Relaxed structures from a DFT study of a free-standing (100) film of 8 cation layers cut from anatase (I41/amd) TiO2; 2×1 cell, with 10 H2O taken up on each face per 72 Å² cell

They can include metastable forms, forms that only their symmetry keeps from distorting, and reference structures, such as a clean host or a free molecule. Many lattices were held, and may come from another functional. Learned potentials proposed many of the starting structures, and made any amorphous part.

A film (40 H, 84 O and 32 Ti atoms), relaxed in r2SCAN+rVV10:
156
Lattice="7.5494 0 0 0 9.5298 0 0 0 36.4" pbc="T T F"
H 4.815 8.171 7.023
H 7.103 1.845 7.278
H 5.736 9.266 7.644
O 6.604 1.229 7.827
O 5.15 8.505 7.859
O 0.232 3.908 8.35
H 6.127 1.827 8.499
O 3.732 4.343 8.633
H 0.587 4.771 8.651
H 0.014 0.361 8.887
H 3.072 3.676 8.93
H 6.993 3.74 8.899
H 3.984 9.279 8.891
H 3.364 5.182 8.951
H 1.333 2.824 9.078
H 5.668 7.114 9.159
H 3.045 1.018 9.314
H 4.918 3.424 9.276
O 3.336 0.095 9.545
O 1.575 6.049 9.546
O 0.411 9.263 9.544
H 1.379 9.334 9.456
O 2.074 2.406 9.591
O 5.574 2.744 9.598
H 1.198 6.875 9.879
O 5.689 6.646 10.011
H 1.687 5.508 10.363
H 6.445 7.038 10.521
H 5.61 5.056 10.851
H 4.437 7.231 10.93
O 5.67 0.416 11.384
O 0.003 2.057 11.462
Ti 5.704 2.423 11.455
Ti 1.894 2.516 11.497
O 3.789 7.667 11.548
O 3.78 2.028 11.636
O 1.887 4.359 11.595
O 5.643 4.406 11.578
O 0.001 7.663 11.603
Ti 3.71 0.103 11.722
O 1.875 0.413 11.72
Ti 7.535 9.522 11.689
O 5.697 2.835 13.433
Ti 1.879 4.771 13.413
O 1.895 6.804 13.427
O 5.657 6.776 13.409
Ti 0.011 7.19 13.416
O 1.849 2.8 13.48
Ti 5.671 4.788 13.525
O 0.003 5.218 13.488
O 3.772 5.21 13.499
Ti 3.778 7.157 13.503
O 3.822 9.188 13.503
O 7.466 9.226 13.502
O 3.771 2.013 15.343
Ti 1.876 2.431 15.316
Ti 5.665 2.413 15.323
Ti 7.547 0.035 15.433
Ti 3.766 0.053 15.424
O 1.883 0.419 15.365
O 5.654 0.439 15.413
O 7.543 2.016 15.379
O 1.892 4.381 15.373
O 5.655 4.393 15.365
O 0.001 7.594 15.353
O 3.783 7.576 15.356
O 5.655 2.795 17.243
O 1.889 6.75 17.235
O 5.662 6.754 17.232
Ti 3.779 7.132 17.24
Ti 7.548 7.148 17.207
O 1.887 2.783 17.255
Ti 1.884 4.761 17.251
Ti 5.666 4.75 17.296
O 3.776 5.172 17.267
O 7.548 5.169 17.258
O 0 9.14 17.275
O 3.759 9.136 17.268
O 3.77 1.97 19.133
O 7.547 1.973 19.142
Ti 1.881 2.392 19.104
Ti 5.662 2.381 19.149
O 5.659 4.359 19.145
O 3.787 7.536 19.13
O 7.546 7.532 19.123
Ti 3.768 0.009 19.157
O 1.884 0.388 19.165
O 5.658 0.392 19.162
O 1.891 4.348 19.156
Ti 7.548 9.523 19.19
O 1.891 2.751 21.034
O 5.654 2.762 21.026
O 0.002 5.128 21.02
O 1.891 6.705 20.985
O 5.663 6.725 21.033
Ti 3.78 7.091 20.974
Ti 7.548 7.109 20.965
O 3.764 9.098 21.041
O 7.544 9.08 21.045
Ti 1.88 4.732 21.075
Ti 5.669 4.713 21.082
O 3.775 5.131 21.056
O 3.774 1.935 22.901
O 7.543 1.927 22.911
Ti 1.875 2.357 22.874
O 5.697 4.345 22.919
O 0.08 7.449 22.895
O 3.724 7.487 22.895
Ti 3.768 9.518 22.895
O 5.651 0.341 22.97
O 1.889 0.369 22.986
Ti 5.667 2.375 22.987
O 1.848 4.31 22.966
Ti 7.535 9.486 22.981
O 5.67 6.733 24.678
Ti 3.836 7.043 24.676
Ti 0.01 7.154 24.708
O 1.903 2.741 24.821
O 5.659 2.788 24.805
O 3.766 5.118 24.763
O 3.756 9.009 24.85
O 7.545 9.014 24.794
Ti 5.652 4.63 24.901
Ti 1.841 4.723 24.943
O 7.542 5.09 24.936
O 1.875 6.73 25.013
H 1.935 2.091 25.549
H 3.109 9.446 25.468
H 1.102 0.109 25.877
H 5.86 1.639 26.038
O 1.857 0.501 26.388
H 6.349 0.273 26.524
O 1.97 4.403 26.801
O 5.472 4.742 26.808
O 5.972 1.1 26.856
O 4.21 7.053 26.853
H 6.167 7.344 26.942
O 7.134 7.416 26.853
H 2.627 3.723 27.123
H 4.501 6.13 27.085
H 1.879 0.033 27.24
H 6.212 4.325 27.322
H 4.18 1.967 27.45
H 0.551 3.409 27.503
H 4.472 3.473 27.469
H 7.532 6.789 27.511
H 3.563 7.399 27.508
H 6.958 2.379 27.752
O 3.813 2.806 27.766
H 1.419 5.322 27.898
O 7.313 3.242 28.053
O 2.397 8.174 28.54
O 0.943 5.921 28.57
H 1.811 7.412 28.755
H 0.443 5.306 29.119
H 2.73 8.508 29.377

A film (40 H, 84 O and 32 Ti atoms), relaxed in r2SCAN+rVV10:
156
Lattice="7.5494 0 0 0 9.5298 0 0 0 36.9" pbc="T T F"
H 3.07 9.242 6.995
O 3.229 8.532 7.623
H 4.992 7.871 7.789
H 2.331 8.148 7.849
H 6.557 7.573 7.911
O 5.764 7.874 8.376
O 0.954 7.598 8.541
O 3.556 3.85 8.954
H 0.633 8.333 9.098
H 1.373 6.965 9.181
H 3.575 9.212 9.224
H 4.37 3.488 9.357
H 3.414 4.728 9.352
H 2.345 2.905 9.582
H 5.691 6.945 9.728
H 6.729 0.603 9.778
H 2.956 0.968 9.915
H 0.677 1.061 9.888
H 6.606 3.083 9.874
O 3.597 0.226 10.043
O 0.061 0.283 10.036
O 1.774 2.282 10.118
O 5.807 2.61 10.14
O 2.41 6.128 10.216
O 5.713 6.55 10.64
H 2.825 6.781 10.815
H 2.046 5.471 10.855
H 4.968 6.976 11.131
H 5.706 5.065 11.402
H 6.906 7.218 11.462
O 5.65 0.421 12.044
Ti 5.598 2.42 12.014
Ti 1.85 2.519 12.026
O 3.765 2.08 12.052
O 1.822 4.35 12.105
O 5.674 4.387 12.118
O 0.002 7.688 12.072
O 3.771 7.69 12.065
Ti 3.77 0.008 12.18
O 1.877 0.403 12.155
O 7.541 2.048 12.219
Ti 0.043 0.115 12.275
Ti 1.886 4.766 13.939
O 1.879 6.806 13.928
O 5.658 6.791 13.903
Ti 3.75 7.203 13.929
O 1.936 2.805 14.014
O 5.629 2.846 13.992
O 3.761 5.226 13.99
O 7.545 5.22 14.04
Ti 7.54 7.168 14.024
O 3.787 9.217 14.013
O 7.542 9.189 14.049
Ti 5.646 4.792 14.055
Ti 3.772 0.039 15.93
O 1.889 0.426 15.912
O 5.662 0.438 15.912
O 0.001 2.016 15.883
O 3.777 2.014 15.918
Ti 1.894 2.435 15.852
Ti 5.657 2.417 15.86
O 1.88 4.39 15.898
O 5.651 4.406 15.901
O 3.779 7.585 15.86
O 7.535 7.574 15.882
Ti 0.005 0.055 15.97
Ti 3.775 7.146 17.726
O 1.878 2.794 17.785
O 5.674 2.801 17.778
Ti 1.884 4.768 17.781
Ti 5.657 4.756 17.827
O 3.771 5.176 17.789
O 7.545 5.175 17.803
O 1.885 6.759 17.754
O 5.658 6.759 17.761
Ti 7.543 7.143 17.768
O 3.776 9.136 17.787
O 7.547 9.138 17.8
Ti 1.887 2.396 19.635
O 3.78 7.537 19.649
Ti 0.001 0.005 19.722
Ti 3.771 0.002 19.674
O 1.887 0.391 19.682
O 5.659 0.395 19.69
O 0.001 1.975 19.679
O 3.772 1.974 19.656
Ti 5.66 2.385 19.682
O 1.894 4.353 19.686
O 5.648 4.363 19.678
O 7.545 7.534 19.655
O 1.888 6.707 21.514
Ti 3.777 7.096 21.486
Ti 7.546 7.109 21.505
O 1.893 2.753 21.563
O 5.655 2.765 21.558
Ti 1.88 4.735 21.605
Ti 5.665 4.716 21.613
O 0 5.131 21.551
O 3.772 5.134 21.587
O 5.662 6.728 21.56
O -0.001 9.084 21.572
O 3.763 9.099 21.564
O 3.774 1.936 23.43
O 7.543 1.93 23.445
Ti 1.877 2.359 23.404
O 0.076 7.452 23.425
O 3.722 7.489 23.42
Ti 3.767 9.515 23.418
O 5.65 0.342 23.494
O 1.89 0.371 23.513
Ti 5.665 2.377 23.519
O 1.846 4.311 23.496
O 5.694 4.346 23.45
Ti 7.534 9.491 23.51
O 5.668 6.735 25.206
Ti 3.832 7.046 25.199
Ti 0.007 7.157 25.24
O 5.657 2.79 25.337
O 3.763 5.121 25.295
O 7.544 9.017 25.323
O 1.906 2.742 25.351
Ti 5.649 4.633 25.434
O 3.757 9.011 25.375
Ti 1.839 4.725 25.474
O 7.54 5.092 25.467
O 1.872 6.733 25.54
H 3.111 9.449 25.993
H 1.938 2.093 26.079
H 1.102 0.113 26.407
H 5.856 1.643 26.573
O 1.858 0.504 26.917
H 6.343 0.277 27.062
O 1.965 4.407 27.331
O 5.471 4.746 27.34
O 5.966 1.104 27.391
O 4.207 7.057 27.38
O 7.13 7.419 27.382
H 6.162 7.347 27.471
H 4.497 6.135 27.613
H 2.624 3.729 27.654
H 1.88 0.037 27.769
H 6.211 4.33 27.854
H 4.177 1.976 27.981
H 0.549 3.414 28.035
H 4.47 3.482 28
H 7.528 6.794 28.041
H 3.559 7.404 28.034
H 6.956 2.385 28.287
O 3.81 2.815 28.297
H 1.414 5.329 28.43
O 7.312 3.247 28.587
O 0.937 5.927 29.101
O 2.397 8.18 29.071
H 1.811 7.42 29.289
H 0.436 5.312 29.648
H 2.737 8.515 29.905

A film (40 H, 84 O and 32 Ti atoms), relaxed in r2SCAN+rVV10:
156
Lattice="7.5494 0 0 0 9.5298 0 0 0 36.9" pbc="T T F"
H 2.753 8.169 6.989
H 0.435 1.833 7.25
H 1.821 9.258 7.605
O 0.94 1.217 7.793
O 2.41 8.5 7.823
O 7.323 3.895 8.305
H 1.42 1.814 8.461
O 3.827 4.318 8.603
H 6.963 4.755 8.605
H 7.54 0.344 8.857
H 0.561 3.732 8.856
H 4.487 3.653 8.903
H 4.19 5.159 8.919
H 3.572 9.272 8.86
H 6.224 2.802 9.044
H 1.89 7.104 9.123
H 2.64 3.41 9.239
H 4.521 1.004 9.286
H 6.178 9.315 9.428
O 4.222 0.083 9.516
O 5.975 6.034 9.506
O 7.146 9.245 9.515
O 5.484 2.387 9.558
O 1.98 2.732 9.562
H 6.353 6.861 9.834
O 1.868 6.635 9.974
H 5.869 5.494 10.324
H 1.113 7.026 10.486
H 1.947 5.044 10.819
H 3.122 7.218 10.898
O 1.887 0.403 11.353
O 0.005 2.043 11.429
Ti 1.853 2.41 11.414
Ti 5.665 2.502 11.469
O 1.915 4.394 11.547
O 3.768 7.654 11.517
O 3.776 2.015 11.601
O 5.674 4.345 11.558
O 0.009 7.649 11.574
Ti 3.847 0.091 11.69
O 5.682 0.399 11.69
Ti 0.022 9.507 11.66
O 1.859 2.822 13.398
O 5.708 2.787 13.447
Ti 5.68 4.749 13.379
O 1.902 6.763 13.382
O 5.664 6.794 13.399
Ti 7.545 7.178 13.389
Ti 1.888 4.784 13.492
O 0.006 5.206 13.455
O 3.788 5.198 13.463
Ti 3.785 7.146 13.472
O 0.091 9.212 13.474
O 3.735 9.175 13.472
O 5.675 0.407 15.334
O 0.015 2.003 15.346
O 3.785 2.001 15.307
Ti 1.892 2.399 15.268
Ti 5.682 2.418 15.3
O 1.905 4.378 15.332
O 5.67 4.368 15.336
O 0.014 7.581 15.328
O 3.775 7.563 15.326
Ti 0.009 0.022 15.406
Ti 3.791 0.043 15.393
O 1.902 0.427 15.382
O 1.902 2.779 17.208
O 5.667 2.768 17.223
Ti 5.677 4.73 17.216
O 0.014 5.155 17.224
O 3.785 5.158 17.228
O 1.899 6.739 17.214
O 5.673 6.738 17.206
Ti 0.007 7.135 17.185
Ti 3.791 7.119 17.208
O 0 9.127 17.248
O 3.801 9.125 17.235
Ti 1.896 4.749 17.263
O 1.897 0.376 19.117
O 5.673 0.373 19.149
O 0.011 1.959 19.104
O 3.783 1.957 19.102
Ti 1.893 2.361 19.067
Ti 5.676 2.379 19.119
O 1.905 4.336 19.117
O 5.673 4.339 19.11
O 0.013 7.527 19.105
O 3.786 7.526 19.098
Ti 3.789 9.527 19.126
Ti 0.006 9.509 19.163
Ti 3.793 7.084 20.939
O 1.889 2.735 20.992
O 5.668 2.75 21.002
Ti 5.683 4.707 21.025
O 0.016 5.127 20.976
O 3.786 5.125 21.009
O 1.901 6.702 20.988
O 5.675 6.717 20.983
Ti 0.01 7.104 20.953
O 0.023 9.084 21.033
O 3.767 9.097 21.01
Ti 1.892 4.725 21.051
Ti 1.883 2.344 22.84
O 3.78 7.485 22.848
O 3.783 1.924 22.857
O 7.548 1.917 22.907
O 1.866 4.299 22.902
O 5.723 4.339 22.878
O 0.024 7.455 22.882
Ti 3.781 9.509 22.869
O 5.667 0.336 22.962
O 1.895 0.355 22.988
Ti 5.675 2.384 22.955
Ti 7.535 9.466 22.964
Ti 3.831 7.031 24.625
O 3.777 5.099 24.674
O 5.663 6.744 24.74
Ti 0.008 7.137 24.711
O 1.913 2.76 24.774
O 5.609 2.797 24.791
O 0.003 5.066 24.841
O 0.008 8.985 24.828
O 3.788 8.989 24.821
Ti 5.637 4.626 24.862
Ti 1.836 4.727 24.884
O 1.888 6.725 24.853
H 3.141 9.46 25.429
H 1.943 2.081 25.489
H 1.203 0.172 25.758
H 5.833 1.672 26.032
H 6.608 0.359 26.072
O 1.948 0.598 26.249
O 6.194 1.013 26.671
O 2.044 4.534 26.756
O 5.56 4.868 26.773
O 3.847 6.863 26.859
O 7.383 6.921 26.852
H 2.843 4.062 27.022
H 4.466 6.086 27.006
H 6.742 6.178 26.978
H 2.966 6.539 27.116
H 1.924 0.206 27.162
H 6.125 4.24 27.309
H 7.195 2.406 27.531
H 0.601 3.647 27.536
H 5.146 0.19 27.702
H 7.352 7.469 27.667
H 4.403 8.355 27.796
O 7.337 3.281 27.935
O 4.722 9.095 28.347
O 1.986 8.816 28.518
H 6.101 8.552 29.036
H 2.773 9.123 28.988
H 1.207 8.824 29.097
O 6.999 8.171 29.264
H 6.841 7.478 29.911
